Relaxed surfaces of SnVO4 (I41md)

Miller indices refer to the conventional cell with roughly a = 6.5 Å, c = 6.1 Å. A slab's termination, or an adsorbate's site, needn't be the most stable one. Unless it was free, the lattice is the bulk crystal's, which may come from another functional.

A (100) slab (48 O, 12 Sn and 12 V atoms), relaxed in r2SCAN:
72
Lattice="8.9889 0 0 0.4502 8.981 0 0 0 23.7134" pbc="T T F"
O 3.312 1.213 7.262
O 8.031 5.704 7.262
O 1.418 3.231 7.408
O 6.138 7.721 7.408
O 5.914 1.413 8.327
V 2.377 2.133 8.295
O 7.681 3.135 8.31
O 1.644 5.903 8.327
V 7.097 6.623 8.295
O 3.411 7.625 8.31
O 3.896 3.572 8.406
O 8.616 8.062 8.406
O 0.967 0.852 8.482
O 5.686 5.343 8.482
Sn 7.909 1.102 8.61
Sn 0.23 4.471 8.607
Sn 3.639 5.593 8.61
Sn 4.949 8.962 8.607
V 5.775 3.368 8.751
V 1.506 7.858 8.751
O 3.364 1.206 9.784
O 8.084 5.696 9.784
O 1.275 3.38 9.975
O 5.994 7.87 9.975
O 7.858 1.206 10.578
O 5.796 3.331 10.552
O 3.589 5.696 10.578
O 1.526 7.821 10.552
Sn 8.969 0.07 11.857
O 5.465 0.908 11.857
Sn 3.428 1.17 11.857
O 1.415 1.445 11.857
V 6.875 2.305 11.857
O 3.233 3.198 11.857
V 1.304 3.424 11.857
O 8.249 3.591 11.857
Sn 4.699 4.56 11.857
O 1.196 5.398 11.857
Sn 8.148 5.661 11.857
O 6.134 5.935 11.857
V 2.605 6.795 11.857
O 7.953 7.689 11.857
V 6.023 7.914 11.857
O 3.98 8.082 11.857
O 7.858 1.206 13.135
O 3.589 5.696 13.135
O 5.796 3.331 13.162
O 1.526 7.821 13.162
O 1.275 3.38 13.738
O 5.994 7.87 13.738
O 3.364 1.206 13.929
O 8.084 5.696 13.929
V 5.775 3.368 14.962
V 1.506 7.858 14.962
Sn 7.909 1.102 15.104
Sn 0.23 4.471 15.106
Sn 3.639 5.593 15.104
Sn 4.949 8.962 15.106
O 0.967 0.852 15.231
O 5.686 5.343 15.231
O 3.896 3.572 15.308
O 8.616 8.062 15.308
O 5.914 1.413 15.387
V 2.377 2.133 15.419
O 7.681 3.135 15.403
O 1.644 5.903 15.387
V 7.097 6.623 15.419
O 3.411 7.625 15.403
O 1.418 3.231 16.305
O 6.138 7.721 16.305
O 3.312 1.213 16.451
O 8.031 5.704 16.451

A (100) slab with OH added as an adsorbate (1 H, 49 O, 12 Sn and 12 V atoms, net moment 0.5 μB), relaxed in r2SCAN with the first 44 atoms held:
74
Lattice="8.9889 0 0 0.4502 8.981 0 0 0 23.7134" pbc="T T F"
O 3.312 1.213 6.012
O 8.031 5.704 6.012
O 1.418 3.231 6.158
O 6.138 7.721 6.158
V 2.377 2.133 7.045
V 7.097 6.623 7.045
O 5.914 1.413 7.077
O 7.681 3.135 7.06
O 1.644 5.903 7.077
O 3.411 7.625 7.06
O 0.967 0.852 7.232
O 3.896 3.572 7.156
O 5.686 5.343 7.232
O 8.616 8.062 7.156
Sn 7.909 1.102 7.36
Sn 0.23 4.471 7.357
Sn 3.639 5.593 7.36
Sn 4.949 8.962 7.357
V 5.775 3.368 7.501
V 1.506 7.858 7.501
O 3.364 1.206 8.534
O 8.084 5.696 8.534
O 1.275 3.38 8.725
O 5.994 7.87 8.725
O 7.858 1.206 9.328
O 5.796 3.331 9.302
O 3.589 5.696 9.328
O 1.526 7.821 9.302
Sn 8.969 0.07 10.607
O 5.465 0.908 10.607
Sn 3.428 1.17 10.607
O 1.415 1.445 10.607
V 6.875 2.305 10.607
O 3.233 3.198 10.607
V 1.304 3.424 10.607
O 8.249 3.591 10.607
Sn 4.699 4.56 10.607
O 1.196 5.398 10.607
Sn 8.148 5.661 10.607
O 6.134 5.935 10.607
V 2.605 6.795 10.607
O 7.953 7.689 10.607
V 6.023 7.914 10.607
O 3.98 8.082 10.607
O 7.863 1.203 11.949
O 5.796 3.369 11.923
O 3.595 5.696 11.889
O 1.546 7.805 11.909
O 1.278 3.393 12.466
O 5.969 7.876 12.463
O 3.38 1.22 12.665
O 8.074 5.693 12.678
V 5.763 3.394 13.658
V 1.525 7.846 13.661
Sn 4.513 0.001 13.848
Sn 0.237 4.466 13.844
O 1.028 0.801 13.868
Sn 3.668 5.596 13.861
O 8.62 8.01 13.919
Sn 7.923 1.126 14.03
O 5.861 1.511 14.05
O 3.895 3.566 14.029
O 5.701 5.292 14.015
V 2.36 2.08 14.144
O 7.641 3.214 14.081
O 1.652 5.918 14.126
O 3.423 7.631 14.128
V 7.224 6.696 14.16
O 1.396 3.196 15.018
O 6.175 7.74 15.01
O 3.305 1.209 15.197
O 8.053 5.744 15.223
O 8.088 0.934 15.981
H 7.884 1.755 16.44

A (100) slab with OH added as an adsorbate (1 H, 49 O, 12 Sn and 12 V atoms, net moment 1 μB), relaxed in r2SCAN with the first 44 atoms held:
74
Lattice="8.9889 0 0 0.4502 8.981 0 0 0 23.7134" pbc="T T F"
O 3.312 1.213 6.012
O 8.031 5.704 6.012
O 1.418 3.231 6.158
O 6.138 7.721 6.158
V 2.377 2.133 7.045
V 7.097 6.623 7.045
O 5.914 1.413 7.077
O 7.681 3.135 7.06
O 1.644 5.903 7.077
O 3.411 7.625 7.06
O 0.967 0.852 7.232
O 3.896 3.572 7.156
O 5.686 5.343 7.232
O 8.616 8.062 7.156
Sn 7.909 1.102 7.36
Sn 0.23 4.471 7.357
Sn 3.639 5.593 7.36
Sn 4.949 8.962 7.357
V 5.775 3.368 7.501
V 1.506 7.858 7.501
O 3.364 1.206 8.534
O 8.084 5.696 8.534
O 1.275 3.38 8.725
O 5.994 7.87 8.725
O 7.858 1.206 9.328
O 5.796 3.331 9.302
O 3.589 5.696 9.328
O 1.526 7.821 9.302
Sn 8.969 0.07 10.607
O 5.465 0.908 10.607
Sn 3.428 1.17 10.607
O 1.415 1.445 10.607
V 6.875 2.305 10.607
O 3.233 3.198 10.607
V 1.304 3.424 10.607
O 8.249 3.591 10.607
Sn 4.699 4.56 10.607
O 1.196 5.398 10.607
Sn 8.148 5.661 10.607
O 6.134 5.935 10.607
V 2.605 6.795 10.607
O 7.953 7.689 10.607
V 6.023 7.914 10.607
O 3.98 8.082 10.607
O 7.849 1.185 11.86
O 3.562 5.709 11.86
O 1.52 7.812 11.911
O 5.825 3.355 11.963
O 1.286 3.373 12.473
O 5.991 7.884 12.479
O 3.335 1.173 12.663
O 8.095 5.723 12.672
V 1.482 7.852 13.71
Sn 7.907 1.092 13.82
Sn 9.209 4.457 13.82
O 5.641 5.404 13.832
Sn 3.599 5.585 13.82
Sn 4.917 8.954 13.844
V 5.724 3.338 13.926
O 3.803 3.565 13.917
O 0.955 0.844 13.973
O 7.735 3.097 14.028
O 5.901 1.399 14.062
V 2.364 2.143 14.148
O 1.612 5.894 14.146
V 7.049 6.609 14.128
O 8.59 8.055 14.053
O 3.388 7.611 14.154
O 1.402 3.227 15.045
O 6.117 7.713 15.032
O 3.309 1.228 15.177
O 7.933 5.662 15.181
O 5.793 3.608 15.692
H 6.537 4.115 16.043

A (100) slab (48 O, 12 Sn and 12 V atoms), relaxed in HSE06+D4 with the first 44 atoms held:
72
Lattice="8.9889 0 0 0.4502 8.981 0 0 0 23.7134" pbc="T T F"
O 3.312 1.213 6.012
O 8.031 5.704 6.012
O 1.418 3.231 6.158
O 6.138 7.721 6.158
V 2.377 2.133 7.045
V 7.097 6.623 7.045
O 5.914 1.413 7.077
O 7.681 3.135 7.06
O 1.644 5.903 7.077
O 3.411 7.625 7.06
O 0.967 0.852 7.232
O 3.896 3.572 7.156
O 5.686 5.343 7.232
O 8.616 8.062 7.156
Sn 7.909 1.102 7.36
Sn 0.23 4.471 7.357
Sn 3.639 5.593 7.36
Sn 4.949 8.962 7.357
V 5.775 3.368 7.501
V 1.506 7.858 7.501
O 3.364 1.206 8.534
O 8.084 5.696 8.534
O 1.275 3.38 8.725
O 5.994 7.87 8.725
O 7.858 1.206 9.328
O 5.796 3.331 9.302
O 3.589 5.696 9.328
O 1.526 7.821 9.302
Sn 8.969 0.07 10.607
O 5.465 0.908 10.607
Sn 3.428 1.17 10.607
O 1.415 1.445 10.607
V 6.875 2.305 10.607
O 3.233 3.198 10.607
V 1.304 3.424 10.607
O 8.249 3.591 10.607
Sn 4.699 4.56 10.607
O 1.196 5.398 10.607
Sn 8.148 5.661 10.607
O 6.134 5.935 10.607
V 2.605 6.795 10.607
O 7.953 7.689 10.607
V 6.023 7.914 10.607
O 3.98 8.082 10.607
O 7.84 1.225 11.851
O 5.818 3.333 11.865
O 3.57 5.715 11.851
O 1.549 7.823 11.865
O 1.265 3.392 12.448
O 5.985 7.883 12.448
O 3.367 1.197 12.67
O 8.086 5.687 12.67
V 5.778 3.367 13.715
V 1.508 7.857 13.715
Sn 7.915 1.111 13.814
Sn 0.237 4.466 13.81
Sn 3.645 5.602 13.814
Sn 4.957 8.957 13.81
O 0.947 0.882 13.945
O 5.666 5.372 13.945
O 3.831 3.587 13.984
O 8.55 8.077 13.984
O 5.926 1.389 14.12
V 2.396 2.164 14.147
O 7.725 3.126 14.132
O 1.656 5.879 14.12
V 7.116 6.655 14.147
O 3.456 7.616 14.132
O 1.429 3.223 15.019
O 6.148 7.714 15.019
O 3.281 1.258 15.177
O 8.001 5.748 15.177

A (100) slab with OH added as an adsorbate (1 H, 49 O, 12 Sn and 12 V atoms, net moment 1 μB), relaxed in HSE06+D4 with the first 44 atoms held:
74
Lattice="8.9889 0 0 0.4502 8.981 0 0 0 23.7134" pbc="T T F"
O 3.312 1.213 6.012
O 8.031 5.704 6.012
O 1.418 3.231 6.158
O 6.138 7.721 6.158
V 2.377 2.133 7.045
V 7.097 6.623 7.045
O 5.914 1.413 7.077
O 7.681 3.135 7.06
O 1.644 5.903 7.077
O 3.411 7.625 7.06
O 0.967 0.852 7.232
O 3.896 3.572 7.156
O 5.686 5.343 7.232
O 8.616 8.062 7.156
Sn 7.909 1.102 7.36
Sn 0.23 4.471 7.357
Sn 3.639 5.593 7.36
Sn 4.949 8.962 7.357
V 5.775 3.368 7.501
V 1.506 7.858 7.501
O 3.364 1.206 8.534
O 8.084 5.696 8.534
O 1.275 3.38 8.725
O 5.994 7.87 8.725
O 7.858 1.206 9.328
O 5.796 3.331 9.302
O 3.589 5.696 9.328
O 1.526 7.821 9.302
Sn 8.969 0.07 10.607
O 5.465 0.908 10.607
Sn 3.428 1.17 10.607
O 1.415 1.445 10.607
V 6.875 2.305 10.607
O 3.233 3.198 10.607
V 1.304 3.424 10.607
O 8.249 3.591 10.607
Sn 4.699 4.56 10.607
O 1.196 5.398 10.607
Sn 8.148 5.661 10.607
O 6.134 5.935 10.607
V 2.605 6.795 10.607
O 7.953 7.689 10.607
V 6.023 7.914 10.607
O 3.98 8.082 10.607
O 7.836 1.208 11.831
O 3.551 5.719 11.833
O 5.843 3.344 11.942
O 1.544 7.82 11.87
O 1.279 3.38 12.444
O 5.985 7.887 12.448
O 3.331 1.17 12.653
O 8.105 5.717 12.659
V 1.484 7.85 13.715
Sn 7.894 1.103 13.783
Sn 0.228 4.458 13.777
O 5.641 5.401 13.797
Sn 3.616 5.597 13.787
Sn 4.925 8.951 13.796
O 0.929 0.877 13.937
V 5.719 3.361 13.899
O 3.804 3.577 13.867
O 5.895 1.402 14.028
O 7.744 3.102 14.013
O 8.532 8.078 13.997
V 2.357 2.147 14.117
O 1.635 5.869 14.122
V 7.069 6.642 14.105
O 3.43 7.605 14.128
O 1.422 3.224 15.002
O 6.115 7.705 14.994
O 3.272 1.262 15.144
O 7.92 5.702 15.147
O 5.79 3.594 15.65
H 6.514 4.1 16.032
